Relaxed structures from a DFT study of the gas-phase protolysis NbF5 + HN(CH3)2 → Nb(N(CH3)2)F4 + HF

They can include metastable forms and fragments. Learned potentials proposed many of the starting structures.

The reactants' complex (2 C, 5 F, 7 H, 1 N and 1 Nb atoms, singlet), relaxed in ωB97X-D3(BJ):
16
pbc="F F F"
Nb 1.483 0.988 -0.263
F 1.119 1.318 1.545
F 2.403 -0.572 0.248
F 2.944 2.1 -0.472
F 1.4 0.323 -2.022
F 0.122 2.2 -0.699
C -1.486 -0.16 -0.831
H -1.942 0.714 -0.349
H -1.219 0.109 -1.861
H -2.21 -0.991 -0.84
N -0.266 -0.538 -0.09
H 0.157 -1.328 -0.573
C -0.572 -0.966 1.29
H -1.294 -1.798 1.289
H -0.994 -0.117 1.842
H 0.355 -1.281 1.787
